Relaxed structures from a DFT study of these cases:
- the reaction [C2H5O]* + MoO2Cl2 → Cl* + [C2H5O]MoO2Cl at a full inhibitor layer of ethanol (bound by EtOH + OH* → C2H5O* + H2O; 5.4 per nm²), less one molecule per cell, on amorphous Al2O3 with 7.2 OH per nm²
- MoO2Cl2 adsorbed on a full inhibitor layer of ethanol (bound by EtOH + OH* → C2H5O* + H2O; 5.4 per nm²), less one molecule per cell, on amorphous Al2O3 with 7.2 OH per nm²
- the reaction O-H* + MoO2Cl2 → O-MoO2Cl* + HCl at a full inhibitor layer of ethanol (bound by EtOH + OH* → C2H5O* + H2O; 5.4 per nm²) on amorphous Al2O3 with 7.2 OH per nm²
- the reaction O-H* + MoO2Cl2 → O-MoO2Cl* + HCl at a full inhibitor layer of ethanol (bound by EtOH + OH* → C2H5O* + H2O; 5.4 per nm²), less one molecule per cell, on amorphous Al2O3 with 7.2 OH per nm²
- the reaction [C2H5O]* + MoO2Cl2 → Cl* + [C2H5O]MoO2Cl at a full inhibitor layer of ethanol (bound by EtOH + OH* → C2H5O* + H2O; 5.4 per nm²) on amorphous Al2O3 with 7.2 OH per nm²
- MoO2Cl2 adsorbed on a full inhibitor layer of ethanol (bound by EtOH + OH* → C2H5O* + H2O; 5.4 per nm²) on amorphous Al2O3 with 7.2 OH per nm²

They can include metastable forms and reference structures, such as a clean host or a free molecule. Learned potentials proposed many of the starting structures, and made any amorphous part.

A slab (Al36C10Cl2H34MoO63), relaxed in r2SCAN+rVV10 with the first 52 atoms held:
146
Lattice="10.3634 0 0 -0.0736 10.699 0 0 0 30" pbc="T T F"
H 0.559 4.656 6
H 9.607 0.713 6.199
H 5.632 10.403 6.731
O 0.467 5.129 6.829
O 9.748 10.666 6.761
H 9.216 6.821 7.071
O 5.081 10.394 7.52
H 5.85 3.325 7.611
H 1.074 0.032 7.696
O 8.667 6.339 7.703
O 9.895 2.857 7.856
O 7.309 9.059 7.923
O 7.394 1.112 8.008
O 5.21 2.731 8.013
O 2.407 3.369 8.13
Al 9.449 4.684 8.081
Al 1.776 5.05 8.104
O 2.843 6.349 8.106
Al 8.641 10.293 8.097
O 1.708 0.529 8.281
Al 1.059 2.227 8.485
Al 5.694 1.061 8.626
O 7.882 4.029 8.639
O 9.609 8.793 8.656
Al 8.473 2.212 8.85
Al 5.698 9.097 8.78
Al 8.071 7.672 8.858
O 3.776 9.044 9.201
Al 3.864 3.176 9.336
O 0.419 4.942 9.326
O 9.387 0.712 9.424
Al 3.141 7.388 9.432
O 4.031 1.361 9.509
O 6.329 7.542 9.528
Al 2.936 10.63 9.5
O 5.972 10.427 9.972
Al 6.879 4.149 10.114
O 0.801 2.328 10.245
O 5.134 4.168 10.174
Al 10.305 8.272 10.16
O 1.593 7.613 10.329
O 9.011 7.104 10.36
O 7.605 2.534 10.503
O 2.728 4.054 10.619
Al 0.226 0.58 10.739
O 4.096 6.629 10.674
Al 0.954 4.024 10.781
O 1.936 10.629 10.955
O 7.274 5.504 11.122
Al 5.875 6.843 11.183
O 9.971 9.604 11.252
Al 4.009 4.947 11.604
Al 5.88 10.122 11.64
Al 8.892 5.931 11.721
O 10.071 4.563 11.958
Al 8.017 1.817 12.092
Al 2.006 7.267 12.076
O 9.726 1.294 12.209
O 6.363 8.455 12.202
O 4.385 10.566 12.5
O 6.872 0.555 12.593
O 2.492 5.636 12.589
O 5.227 5.982 12.621
O 4.536 3.57 12.73
O 0.296 7.427 12.66
Al 2.551 10.415 12.675
Al 10.126 9.142 12.903
O 2.756 8.542 13.045
O 7.642 3.117 13.191
O 2.3 1.472 13.299
O 8.628 5.933 13.539
O 0.909 10.258 13.524
Al 0.376 1.248 13.729
Al 3.551 2.546 13.73
Al 6.034 3.364 13.78
Al 9.66 4.349 13.854
Al 7.088 8.504 13.874
O 8.833 8.62 13.937
Al 5.404 0.239 14.027
Al 2.267 5.392 14.319
Al 5.145 6.166 14.321
O 0.115 2.879 14.357
Al 9.963 7.029 14.421
O 5.084 1.918 14.472
O 0.574 5.505 14.579
O 6.493 7.168 14.836
O 6.65 9.984 14.807
O 2.892 3.796 14.856
O 6.014 4.726 14.904
O 3.498 6.595 14.89
Al 2.852 8.369 14.909
O 3.941 9.974 14.904
O 9.486 0.796 15.023
O 0.997 8.064 15.129
Al 7.618 5.651 15.285
O 8.622 4.181 15.416
Al 8.052 10.647 15.704
Al 9.242 2.519 15.759
O 8.93 6.835 15.939
H 3.975 10.027 15.877
H 0.788 8.448 15.988
H 2.665 2.155 16.102
C 2.579 3.246 16.178
O 7.608 1.581 16.319
H 8.635 7.711 16.272
H 1.539 3.461 16.406
O 2.984 8.662 16.678
H 4.949 1.094 16.873
H 4.572 3.629 16.878
O 8.483 9.418 16.876
H 0.103 10.009 17.123
C 3.542 3.8 17.191
O 6.942 5.691 17.237
O 10.045 2.604 17.317
H 6.495 2.973 17.318
H 3.39 4.875 17.313
H 0.276 5.254 17.37
C 6.839 1.944 17.465
H 1.716 7.25 17.52
C 5.672 1.007 17.686
H 3.431 6.946 17.72
C 2.683 7.757 17.694
C 9.64 9.556 17.694
H 5.936 10.668 17.756
O 5.829 8.07 17.96
H 9.959 8.549 17.998
H 3.377 3.321 18.158
H 8.701 3.936 18.171
H 7.494 1.937 18.343
C 9.723 3.543 18.307
C 0.31 4.731 18.329
H 1.333 4.408 18.528
H 9.318 0.756 18.611
H 5.161 1.256 18.618
Mo 6.487 6.666 18.563
C 9.371 10.415 18.914
C 2.647 8.452 19.042
H 1.902 9.25 19.032
H 0.026 5.436 19.114
H 9.738 3.046 19.291
H 3.617 8.905 19.26
H 8.473 10.069 19.432
H 10.212 10.371 19.611
Cl 4.997 5.584 19.836
Cl 8.254 7.156 19.835
H 2.396 7.75 19.842

A slab (Al36C10H34O61), relaxed in r2SCAN+rVV10 with the first 52 atoms held:
141
Lattice="10.3634 0 0 -0.0736 10.699 0 0 0 27.5" pbc="T T F"
H 0.559 4.656 6
H 9.607 0.713 6.199
H 5.632 10.403 6.731
O 0.467 5.129 6.829
O 9.748 10.666 6.761
H 9.216 6.821 7.071
O 5.081 10.394 7.52
H 5.85 3.325 7.611
H 1.074 0.032 7.696
O 8.667 6.339 7.703
O 9.895 2.857 7.856
O 7.309 9.059 7.923
O 7.394 1.112 8.008
O 5.21 2.731 8.013
O 2.407 3.369 8.13
Al 9.449 4.684 8.081
Al 1.776 5.05 8.104
O 2.843 6.349 8.106
Al 8.641 10.293 8.097
O 1.708 0.529 8.281
Al 1.059 2.227 8.485
Al 5.694 1.061 8.626
O 7.882 4.029 8.639
O 9.609 8.793 8.656
Al 8.473 2.212 8.85
Al 5.698 9.097 8.78
Al 8.071 7.672 8.858
O 3.776 9.044 9.201
Al 3.864 3.176 9.336
O 0.419 4.942 9.326
O 9.387 0.712 9.424
Al 3.141 7.388 9.432
O 4.031 1.361 9.509
O 6.329 7.542 9.528
Al 2.936 10.63 9.5
O 5.972 10.427 9.972
Al 6.879 4.149 10.114
O 0.801 2.328 10.245
O 5.134 4.168 10.174
Al 10.305 8.272 10.16
O 1.593 7.613 10.329
O 9.011 7.104 10.36
O 7.605 2.534 10.503
O 2.728 4.054 10.619
Al 0.226 0.58 10.739
O 4.096 6.629 10.674
Al 0.954 4.024 10.781
O 1.936 10.629 10.955
O 7.274 5.504 11.122
Al 5.875 6.843 11.183
O 9.971 9.604 11.252
Al 4.009 4.947 11.604
Al 5.875 10.12 11.636
Al 8.896 5.927 11.704
O 10.084 4.572 11.961
Al 8.003 1.817 12.095
Al 2.003 7.27 12.084
O 9.717 1.297 12.203
O 6.363 8.455 12.193
O 4.38 10.571 12.48
O 6.868 0.547 12.592
O 2.492 5.638 12.601
O 5.231 5.978 12.625
O 0.302 7.436 12.681
Al 2.553 10.419 12.684
O 4.501 3.587 12.759
Al 10.121 9.146 12.903
O 2.752 8.544 13.052
O 7.586 3.116 13.172
O 2.29 1.479 13.3
O 8.645 5.943 13.512
O 0.905 10.258 13.528
Al 0.37 1.247 13.723
Al 3.522 2.559 13.765
Al 6.003 3.368 13.795
Al 9.729 4.369 13.849
Al 7.083 8.528 13.867
O 8.832 8.616 13.942
Al 5.387 0.255 14.014
O 0.136 2.883 14.338
Al 2.278 5.406 14.338
Al 5.131 6.183 14.326
O 5.064 1.927 14.483
Al 9.962 7.06 14.462
O 0.583 5.536 14.597
O 6.501 7.167 14.797
O 6.619 9.99 14.799
O 2.9 3.817 14.91
O 6.022 4.747 14.928
O 3.494 6.621 14.897
Al 2.842 8.393 14.921
O 3.891 10.034 14.864
O 9.451 0.806 14.986
Al 7.649 5.653 15.089
O 0.986 8.079 15.184
O 8.627 4.189 15.354
Al 9.213 2.52 15.716
Al 8.017 10.673 15.698
H 3.883 10.1 15.839
O 8.85 6.787 15.942
H 0.778 8.511 16.021
O 7.573 1.623 16.257
H 3.085 2.312 16.316
C 2.624 3.304 16.262
H 8.527 7.642 16.303
H 1.547 3.182 16.367
O 3.027 8.742 16.663
O 8.434 9.43 16.842
H 5.045 0.855 16.986
H 6.274 3.007 17.023
H 4.292 4.336 17.159
H 0.009 10.08 17.24
C 6.775 2.088 17.346
O 10.007 2.566 17.27
C 3.215 4.22 17.298
H 2.751 5.207 17.259
H 0.343 4.475 17.686
H 1.858 7.369 17.684
C 9.54 9.543 17.727
C 5.763 1.053 17.783
C 2.796 7.946 17.789
H 3.602 7.206 17.905
H 9.889 8.529 17.969
H 6.253 0.115 18.056
C 10.033 3.703 18.096
H 9.044 4.187 18.145
H 7.445 2.342 18.176
H 3.026 3.809 18.291
H 5.207 1.412 18.652
H 8.963 0.605 18.768
H 1.929 9.553 18.932
C 2.719 8.807 19.035
C 9.165 10.274 19.001
H 3.664 9.335 19.182
H 1.089 2.828 19.464
C 0.117 3.326 19.496
H 8.33 9.772 19.494
H 10.011 10.306 19.692
H 2.517 8.202 19.921
H 9.771 2.631 19.952
H 0.196 4.209 20.135

A slab (Al36C10Cl2H34MoO63), relaxed in r2SCAN+rVV10 with the first 52 atoms held:
146
Lattice="10.3634 0 0 -0.0736 10.699 0 0 0 30" pbc="T T F"
H 0.559 4.656 6
H 9.607 0.713 6.199
H 5.632 10.403 6.731
O 0.467 5.129 6.829
O 9.748 10.666 6.761
H 9.216 6.821 7.071
O 5.081 10.394 7.52
H 5.85 3.325 7.611
H 1.074 0.032 7.696
O 8.667 6.339 7.703
O 9.895 2.857 7.856
O 7.309 9.059 7.923
O 7.394 1.112 8.008
O 5.21 2.731 8.013
O 2.407 3.369 8.13
Al 9.449 4.684 8.081
Al 1.776 5.05 8.104
O 2.843 6.349 8.106
Al 8.641 10.293 8.097
O 1.708 0.529 8.281
Al 1.059 2.227 8.485
Al 5.694 1.061 8.626
O 7.882 4.029 8.639
O 9.609 8.793 8.656
Al 8.473 2.212 8.85
Al 5.698 9.097 8.78
Al 8.071 7.672 8.858
O 3.776 9.044 9.201
Al 3.864 3.176 9.336
O 0.419 4.942 9.326
O 9.387 0.712 9.424
Al 3.141 7.388 9.432
O 4.031 1.361 9.509
O 6.329 7.542 9.528
Al 2.936 10.63 9.5
O 5.972 10.427 9.972
Al 6.879 4.149 10.114
O 0.801 2.328 10.245
O 5.134 4.168 10.174
Al 10.305 8.272 10.16
O 1.593 7.613 10.329
O 9.011 7.104 10.36
O 7.605 2.534 10.503
O 2.728 4.054 10.619
Al 0.226 0.58 10.739
O 4.096 6.629 10.674
Al 0.954 4.024 10.781
O 1.936 10.629 10.955
O 7.274 5.504 11.122
Al 5.875 6.843 11.183
O 9.971 9.604 11.252
Al 4.009 4.947 11.604
Al 5.89 10.122 11.638
Al 8.892 5.934 11.724
O 10.073 4.568 11.961
Al 8.029 1.812 12.087
Al 1.996 7.263 12.082
O 9.741 1.301 12.204
O 6.378 8.452 12.195
O 4.399 10.555 12.495
O 6.894 0.541 12.592
O 2.487 5.636 12.604
O 5.228 5.986 12.621
O 4.51 3.563 12.728
O 0.282 7.43 12.666
Al 2.566 10.408 12.675
Al 10.129 9.147 12.903
O 2.755 8.54 13.039
O 7.634 3.116 13.165
O 2.318 1.467 13.307
O 0.922 10.252 13.521
O 8.623 5.934 13.553
Al 0.413 1.254 13.712
Al 6.023 3.348 13.731
Al 3.537 2.565 13.776
Al 9.707 4.345 13.85
Al 7.097 8.503 13.857
Al 5.397 0.232 14.033
O 8.842 8.621 13.957
O 0.175 2.883 14.349
Al 2.262 5.418 14.347
Al 5.148 6.165 14.326
Al 9.936 7.051 14.449
O 5.092 1.915 14.464
O 0.557 5.523 14.582
O 6.029 4.71 14.847
O 6.514 7.165 14.828
O 6.675 9.986 14.808
O 2.909 3.832 14.897
O 3.514 6.614 14.888
Al 2.855 8.368 14.907
O 3.944 9.982 14.89
O 9.506 0.804 14.971
O 1.011 8.026 15.139
Al 7.624 5.573 15.209
O 8.662 4.149 15.394
Al 8.144 0.002 15.653
Al 9.313 2.513 15.769
H 3.902 10.014 15.869
O 8.841 6.828 16.001
H 1.002 8.097 16.106
O 7.683 1.588 16.331
H 2.76 2.273 16.262
C 2.614 3.36 16.268
H 1.562 3.541 16.473
H 5.961 2.655 16.601
O 2.915 8.691 16.678
H 0.271 10.247 16.74
O 8.707 9.493 16.847
H 4.571 3.897 16.987
H 9.966 6.146 16.968
C 6.682 2.115 17.211
H 5.513 0.304 17.338
O 10.177 2.501 17.277
C 3.526 4.036 17.252
H 3.329 5.107 17.299
Mo 7.736 7.779 17.44
O 6.274 8.627 17.424
C 10.044 9.67 17.45
H 4.451 7.545 17.456
Cl 6.753 5.61 17.598
H 0.113 8.672 17.564
C 3.454 7.914 17.726
H 7.164 2.833 17.876
Cl 0.597 6.024 17.857
H 2.829 7.035 17.902
C 6.002 1.025 17.998
H 3.354 3.62 18.246
H 9.296 4.001 18.403
C 9.732 2.999 18.515
H 6.713 0.475 18.619
H 9.541 0.607 18.692
H 5.239 1.453 18.651
C 9.948 10.338 18.79
H 8.928 2.365 18.927
H 4.162 9.605 18.859
O 8.323 7.806 19.013
C 3.538 8.721 19.002
H 1.276 3.734 19.191
H 0.6 10.502 19.156
H 2.542 9.042 19.317
C 0.497 3.05 19.525
H 9.418 9.724 19.515
H 0.939 2.061 19.657
H 3.975 8.123 19.805
H 0.13 3.399 20.493

A slab (Al36C10ClH33MoO63), relaxed in r2SCAN+rVV10 with the first 52 atoms held:
144
Lattice="10.3634 0 0 -0.0736 10.699 0 0 0 30" pbc="T T F"
H 0.559 4.656 6
H 9.607 0.713 6.199
H 5.632 10.403 6.731
O 0.467 5.129 6.829
O 9.748 10.666 6.761
H 9.216 6.821 7.071
O 5.081 10.394 7.52
H 5.85 3.325 7.611
H 1.074 0.032 7.696
O 8.667 6.339 7.703
O 9.895 2.857 7.856
O 7.309 9.059 7.923
O 7.394 1.112 8.008
O 5.21 2.731 8.013
O 2.407 3.369 8.13
Al 9.449 4.684 8.081
Al 1.776 5.05 8.104
O 2.843 6.349 8.106
Al 8.641 10.293 8.097
O 1.708 0.529 8.281
Al 1.059 2.227 8.485
Al 5.694 1.061 8.626
O 7.882 4.029 8.639
O 9.609 8.793 8.656
Al 8.473 2.212 8.85
Al 5.698 9.097 8.78
Al 8.071 7.672 8.858
O 3.776 9.044 9.201
Al 3.864 3.176 9.336
O 0.419 4.942 9.326
O 9.387 0.712 9.424
Al 3.141 7.388 9.432
O 4.031 1.361 9.509
O 6.329 7.542 9.528
Al 2.936 10.63 9.5
O 5.972 10.427 9.972
Al 6.879 4.149 10.114
O 0.801 2.328 10.245
O 5.134 4.168 10.174
Al 10.305 8.272 10.16
O 1.593 7.613 10.329
O 9.011 7.104 10.36
O 7.605 2.534 10.503
O 2.728 4.054 10.619
Al 0.226 0.58 10.739
O 4.096 6.629 10.674
Al 0.954 4.024 10.781
O 1.936 10.629 10.955
O 7.274 5.504 11.122
Al 5.875 6.843 11.183
O 9.971 9.604 11.252
Al 4.009 4.947 11.604
Al 5.888 10.118 11.638
Al 8.891 5.939 11.727
O 10.079 4.58 11.964
Al 8.023 1.809 12.087
Al 1.993 7.263 12.085
O 9.736 1.3 12.2
O 6.379 8.451 12.196
O 4.397 10.556 12.496
O 6.894 0.532 12.598
O 2.483 5.633 12.6
O 5.222 5.987 12.62
O 4.524 3.563 12.716
O 0.287 7.432 12.681
Al 2.564 10.408 12.672
Al 10.132 9.146 12.905
O 2.753 8.54 13.045
O 7.629 3.109 13.167
O 2.316 1.468 13.291
O 0.919 10.26 13.521
O 8.63 5.948 13.555
Al 0.413 1.265 13.701
Al 3.549 2.555 13.743
Al 6.026 3.35 13.743
Al 9.714 4.367 13.852
Al 7.097 8.502 13.862
Al 5.409 0.231 14.032
O 8.842 8.641 13.966
O 0.172 2.896 14.331
Al 2.265 5.403 14.339
Al 5.14 6.165 14.324
O 5.092 1.914 14.454
Al 9.936 7.059 14.486
O 0.569 5.537 14.611
O 6.497 7.167 14.821
O 6.679 9.98 14.822
O 2.913 3.814 14.867
O 6.023 4.715 14.854
O 3.5 6.606 14.889
Al 2.862 8.37 14.911
O 3.965 9.973 14.894
O 9.506 0.823 14.973
Al 7.617 5.592 15.215
O 0.999 8.06 15.162
O 8.651 4.16 15.375
Al 9.295 2.528 15.747
Al 8.081 10.692 15.653
H 3.99 9.98 15.873
O 8.819 6.867 15.988
H 0.892 8.385 16.064
H 2.802 2.191 16.155
C 2.654 3.277 16.216
O 7.663 1.572 16.34
H 1.607 3.438 16.452
O 2.978 8.701 16.67
H 4.97 1.179 16.816
H 0.24 10.407 16.821
H 4.636 3.761 16.884
O 8.729 9.518 16.88
C 3.604 3.898 17.201
O 10.152 2.592 17.262
H 6.578 2.973 17.35
H 3.418 4.968 17.308
H 0.204 5.245 17.343
C 6.872 1.93 17.481
Mo 7.836 7.731 17.465
C 10.016 9.823 17.53
C 5.663 1.041 17.647
Cl 6.803 5.575 17.618
H 3.971 7.157 17.609
O 6.334 8.512 17.573
H 2.205 7.073 17.694
C 3.064 7.77 17.719
H 0.152 8.867 17.719
H 5.872 10.686 17.713
H 3.471 3.433 18.179
H 8.754 3.778 18.24
C 9.807 3.478 18.304
C 0.286 4.742 18.31
H 7.506 1.876 18.372
H 1.336 4.519 18.503
H 9.401 0.826 18.617
H 5.141 1.298 18.571
C 9.802 10.568 18.82
O 8.58 7.731 18.978
H 10.298 5.426 19.086
C 3.106 8.477 19.057
H 3.979 9.13 19.101
H 2.21 9.084 19.205
H 0.487 0.082 19.266
H 9.927 2.957 19.266
H 9.216 9.982 19.527
H 3.171 7.757 19.876

A slab (Al36C10H34O61), relaxed in r2SCAN+rVV10 with the first 52 atoms held:
141
Lattice="10.3634 0 0 -0.0736 10.699 0 0 0 27.5" pbc="T T F"
H 0.559 4.656 6
H 9.607 0.713 6.199
H 5.632 10.403 6.731
O 0.467 5.129 6.829
O 9.748 10.666 6.761
H 9.216 6.821 7.071
O 5.081 10.394 7.52
H 5.85 3.325 7.611
H 1.074 0.032 7.696
O 8.667 6.339 7.703
O 9.895 2.857 7.856
O 7.309 9.059 7.923
O 7.394 1.112 8.008
O 5.21 2.731 8.013
O 2.407 3.369 8.13
Al 9.449 4.684 8.081
Al 1.776 5.05 8.104
O 2.843 6.349 8.106
Al 8.641 10.293 8.097
O 1.708 0.529 8.281
Al 1.059 2.227 8.485
Al 5.694 1.061 8.626
O 7.882 4.029 8.639
O 9.609 8.793 8.656
Al 8.473 2.212 8.85
Al 5.698 9.097 8.78
Al 8.071 7.672 8.858
O 3.776 9.044 9.201
Al 3.864 3.176 9.336
O 0.419 4.942 9.326
O 9.387 0.712 9.424
Al 3.141 7.388 9.432
O 4.031 1.361 9.509
O 6.329 7.542 9.528
Al 2.936 10.63 9.5
O 5.972 10.427 9.972
Al 6.879 4.149 10.114
O 0.801 2.328 10.245
O 5.134 4.168 10.174
Al 10.305 8.272 10.16
O 1.593 7.613 10.329
O 9.011 7.104 10.36
O 7.605 2.534 10.503
O 2.728 4.054 10.619
Al 0.226 0.58 10.739
O 4.096 6.629 10.674
Al 0.954 4.024 10.781
O 1.936 10.629 10.955
O 7.274 5.504 11.122
Al 5.875 6.843 11.183
O 9.971 9.604 11.252
Al 4.009 4.947 11.604
Al 5.875 10.122 11.639
Al 8.896 5.925 11.706
O 10.08 4.565 11.962
Al 8.005 1.819 12.096
Al 2.001 7.273 12.083
O 9.72 1.301 12.202
O 6.366 8.454 12.19
O 4.379 10.565 12.49
O 6.867 0.553 12.588
O 2.487 5.64 12.591
O 5.23 5.978 12.624
O 0.297 7.436 12.679
Al 2.549 10.417 12.683
O 4.51 3.585 12.754
Al 10.118 9.146 12.905
O 2.747 8.545 13.056
O 7.595 3.12 13.173
O 2.293 1.476 13.295
O 8.639 5.937 13.515
O 0.902 10.26 13.526
Al 0.371 1.251 13.724
Al 3.526 2.558 13.756
Al 6.009 3.363 13.797
Al 9.717 4.354 13.853
Al 7.08 8.519 13.866
O 8.829 8.617 13.947
Al 5.384 0.247 14.024
Al 2.269 5.404 14.325
Al 5.129 6.174 14.326
O 0.144 2.882 14.357
O 5.064 1.923 14.48
Al 9.958 7.053 14.458
O 0.575 5.528 14.59
O 6.497 7.162 14.8
O 6.627 9.987 14.79
O 2.888 3.815 14.883
O 6.024 4.742 14.926
O 3.49 6.609 14.89
Al 2.845 8.384 14.925
O 3.896 10.019 14.889
O 9.451 0.815 14.982
Al 7.646 5.646 15.097
O 0.986 8.068 15.177
O 8.619 4.177 15.363
Al 8.035 10.654 15.687
Al 9.231 2.519 15.753
O 8.852 6.782 15.942
H 3.91 10.081 15.863
H 0.803 8.438 16.049
H 2.55 2.21 16.158
C 2.551 3.305 16.223
O 7.59 1.579 16.316
H 8.549 7.635 16.325
H 1.531 3.599 16.454
O 3.017 8.687 16.678
H 4.953 1.082 16.914
H 4.572 3.522 16.918
O 8.428 9.423 16.851
C 3.562 3.799 17.221
O 10.031 2.616 17.302
H 3.517 4.885 17.32
H 2.322 6.864 17.381
C 6.874 1.845 17.525
H 6.542 2.888 17.493
H 0.222 5.279 17.467
H 0.048 9.561 17.477
H 4.831 6.941 17.585
C 5.695 0.912 17.697
C 2.845 7.772 17.727
H 5.939 10.565 17.671
C 9.386 9.656 17.877
H 8.624 3.917 18.115
H 3.353 3.358 18.198
H 9.317 10.69 18.241
C 9.639 3.528 18.299
C 4.179 7.389 18.341
H 7.564 1.745 18.369
C 0.208 4.724 18.409
H 2.202 8.217 18.502
H 9.285 7.647 18.644
H 5.213 1.091 18.661
H 1.224 4.409 18.657
H 4.683 8.276 18.73
C 9.182 8.672 19.008
H 10.228 5.401 19.197
H 4.051 6.674 19.16
H 9.603 3.006 19.267
H 8.181 8.786 19.431
H 9.917 8.83 19.8

A slab (Al36C10Cl2H34MoO63), relaxed in r2SCAN+rVV10 with the first 52 atoms held:
146
Lattice="10.3634 0 0 -0.0736 10.699 0 0 0 30" pbc="T T F"
H 0.559 4.656 6
H 9.607 0.713 6.199
H 5.632 10.403 6.731
O 0.467 5.129 6.829
O 9.748 10.666 6.761
H 9.216 6.821 7.071
O 5.081 10.394 7.52
H 5.85 3.325 7.611
H 1.074 0.032 7.696
O 8.667 6.339 7.703
O 9.895 2.857 7.856
O 7.309 9.059 7.923
O 7.394 1.112 8.008
O 5.21 2.731 8.013
O 2.407 3.369 8.13
Al 9.449 4.684 8.081
Al 1.776 5.05 8.104
O 2.843 6.349 8.106
Al 8.641 10.293 8.097
O 1.708 0.529 8.281
Al 1.059 2.227 8.485
Al 5.694 1.061 8.626
O 7.882 4.029 8.639
O 9.609 8.793 8.656
Al 8.473 2.212 8.85
Al 5.698 9.097 8.78
Al 8.071 7.672 8.858
O 3.776 9.044 9.201
Al 3.864 3.176 9.336
O 0.419 4.942 9.326
O 9.387 0.712 9.424
Al 3.141 7.388 9.432
O 4.031 1.361 9.509
O 6.329 7.542 9.528
Al 2.936 10.63 9.5
O 5.972 10.427 9.972
Al 6.879 4.149 10.114
O 0.801 2.328 10.245
O 5.134 4.168 10.174
Al 10.305 8.272 10.16
O 1.593 7.613 10.329
O 9.011 7.104 10.36
O 7.605 2.534 10.503
O 2.728 4.054 10.619
Al 0.226 0.58 10.739
O 4.096 6.629 10.674
Al 0.954 4.024 10.781
O 1.936 10.629 10.955
O 7.274 5.504 11.122
Al 5.875 6.843 11.183
O 9.971 9.604 11.252
Al 4.009 4.947 11.604
Al 5.872 10.121 11.636
Al 8.897 5.923 11.711
O 10.087 4.565 11.97
Al 8.003 1.815 12.096
Al 1.996 7.281 12.082
O 9.722 1.313 12.185
O 6.358 8.45 12.186
O 4.373 10.565 12.479
O 6.863 0.553 12.583
O 2.486 5.65 12.585
O 5.23 5.974 12.626
O 0.292 7.437 12.688
Al 2.545 10.423 12.688
O 4.502 3.583 12.753
Al 10.104 9.147 12.908
O 2.741 8.55 13.057
O 7.599 3.106 13.196
O 2.277 1.49 13.295
O 8.645 5.918 13.529
O 0.893 10.26 13.528
Al 0.355 1.243 13.706
Al 3.512 2.568 13.768
Al 6.001 3.358 13.793
Al 9.734 4.359 13.865
Al 7.065 8.512 13.86
O 8.815 8.608 13.947
Al 5.356 0.251 14.016
Al 2.279 5.434 14.317
Al 5.134 6.17 14.329
O 0.124 2.862 14.373
O 5.053 1.927 14.479
Al 9.957 7.057 14.471
O 0.584 5.531 14.597
O 6.503 7.152 14.801
O 6.58 9.971 14.775
O 9.346 0.789 14.873
O 2.912 3.857 14.884
O 6.031 4.735 14.925
O 3.498 6.631 14.887
Al 2.841 8.402 14.927
O 3.84 10.067 14.867
Al 7.65 5.636 15.109
O 0.983 8.075 15.191
O 8.636 4.165 15.4
Al 9.152 2.466 15.668
Al 7.988 10.626 15.68
H 3.833 10.151 15.841
O 8.85 6.778 15.954
H 0.804 8.455 16.06
O 7.578 1.572 16.309
H 2.481 2.396 16.295
C 2.583 3.484 16.27
H 8.524 7.639 16.31
H 1.6 3.895 16.491
O 3.029 8.72 16.67
O 8.34 9.372 16.82
H 4.903 1.257 16.897
H 4.621 3.58 16.954
C 3.641 3.975 17.219
H 3.697 5.064 17.216
C 6.873 1.878 17.527
Cl 10.305 2.201 17.534
H 6.625 2.943 17.503
H 2.466 6.889 17.46
H 4.985 7.071 17.467
H 5.809 10.659 17.62
C 5.633 1.025 17.674
C 2.978 7.824 17.747
H 9.902 8.84 18.046
H 0.097 5.81 18.132
C 9.02 9.497 18.067
H 3.385 3.649 18.23
H 9.391 10.516 18.208
C 4.373 7.511 18.261
H 7.552 1.713 18.368
H 5.169 1.207 18.645
H 2.383 8.265 18.56
H 4.865 8.43 18.586
H 8.095 5.934 18.85
H 4.341 6.818 19.106
H 7.682 8.124 19.053
C 10.227 6.07 19.166
C 8.113 9.114 19.215
H 10.254 7.155 19.271
H 7.297 9.83 19.315
O 8.814 4.126 19.411
C 8.856 5.55 19.536
H 0.63 5.652 19.824
H 8.664 9.115 20.158
O 8.836 1.398 20.416
Cl 1.556 2.672 20.454
Mo 9.641 2.882 20.514
H 8.579 5.824 20.56
O 9.36 3.498 22.056
